Relaxed point defects in MgTa2N4 (Cmcm)

Each is one defect in a periodic cell, named by the atoms that it adds and removes. Nearby atoms may have rearranged, and its site needn't be the most stable one. Unless it was free, the lattice is the bulk crystal's, which may come from another functional.

One interstitial Be atom (BeMg14N56Ta28, charge +2), loosely relaxed in r2SCAN:
99
Lattice="0 -9.8923 0 0 0 10.4172 -10.5587 -4.9461 0" pbc="T T T"
N -10.557 -14.836 0.006
N -9.051 -9.901 0.005
N -6.046 -9.898 0.006
N -4.53 -4.939 0.013
Ta -9.123 -6.254 0.678
Ta -5.952 -6.251 0.677
Ta -2.973 -6.262 0.847
Ta -1.534 -1.317 0.849
Ta -10.541 -11.223 0.856
Ta -7.535 -11.2 0.857
Ta -4.533 -11.218 0.854
N -9.045 -12.524 1.197
N -6.042 -12.523 1.196
N -4.515 -7.558 1.169
N -1.508 -7.569 1.192
N -7.547 -7.521 1.236
N -3.024 -2.618 1.192
N -0.015 -2.611 1.176
Mg -10.497 -13.795 2.599
N -7.545 -10.296 2.6
N -4.52 -10.306 2.6
N -1.494 -10.304 2.6
Mg -9.093 -8.779 2.594
Mg -6.002 -8.779 2.582
Mg -3.001 -8.786 2.6
Be -7.539 -6.513 2.595
N -8.933 -5.494 2.599
N -6.153 -5.491 2.601
N -3.032 -5.359 2.598
N -0.008 -5.363 2.601
Mg -4.597 -3.907 2.587
Mg -7.547 -3.813 2.604
Mg -1.532 -3.84 2.604
N -9.046 -12.52 4.003
N -6.043 -12.518 4.004
N -4.514 -7.554 4.027
N -1.507 -7.564 4.01
N -7.544 -7.514 3.964
N -3.022 -2.616 4.009
N -0.016 -2.609 4.026
Ta -7.537 -11.195 4.348
Ta -4.532 -11.219 4.349
Ta -10.542 -11.22 4.35
Ta -2.979 -6.256 4.356
Ta -1.535 -1.312 4.356
Ta -5.951 -6.253 4.511
Ta -9.122 -6.249 4.515
N -10.557 -14.836 5.192
N -9.047 -9.902 5.2
N -6.043 -9.9 5.199
N -3.023 -9.898 5.208
N -1.508 -4.952 5.205
N -4.528 -4.942 5.192
N -7.544 -4.945 5.26
Ta -7.535 -8.62 6.042
Ta -4.497 -8.623 6.041
Ta -0.021 -3.677 6.04
Ta -9.034 -13.515 6.065
Ta -1.501 -8.581 6.058
Ta -6.044 -3.621 6.063
Ta -3.017 -3.633 6.055
N -7.539 -12.218 6.412
N -9.042 -7.299 6.388
N -6.037 -7.296 6.394
N -3.014 -7.295 6.405
N 0 -7.282 6.398
N -4.519 -2.334 6.398
N -1.504 -2.348 6.405
Mg -9.05 -10.996 7.798
Mg -6.025 -10.995 7.809
Mg -3.012 -11.008 7.805
N -7.54 -9.472 7.809
N -4.526 -9.487 7.81
N -1.497 -9.492 7.809
Mg -7.54 -6.057 7.798
Mg -4.512 -6.082 7.789
Mg -1.51 -6.063 7.811
N -9.066 -4.543 7.807
N -6.017 -4.542 7.806
N -3.027 -4.545 7.808
N 0.001 -4.545 7.81
Mg -0.01 -1.138 7.807
N -7.541 -12.213 9.207
N -9.045 -7.299 9.228
N -6.042 -7.294 9.225
N -3.016 -7.293 9.21
N 0 -7.28 9.221
N -4.521 -2.331 9.218
N -1.507 -2.344 9.215
Ta -9.033 -13.513 9.546
Ta -6.046 -3.617 9.542
Ta -7.539 -8.62 9.574
Ta -4.493 -8.614 9.576
Ta -1.5 -8.579 9.556
Ta -0.025 -3.676 9.574
Ta -3.016 -3.632 9.553
N -3.023 -9.899 10.409
N -1.51 -4.953 10.409
N -7.544 -4.949 10.353
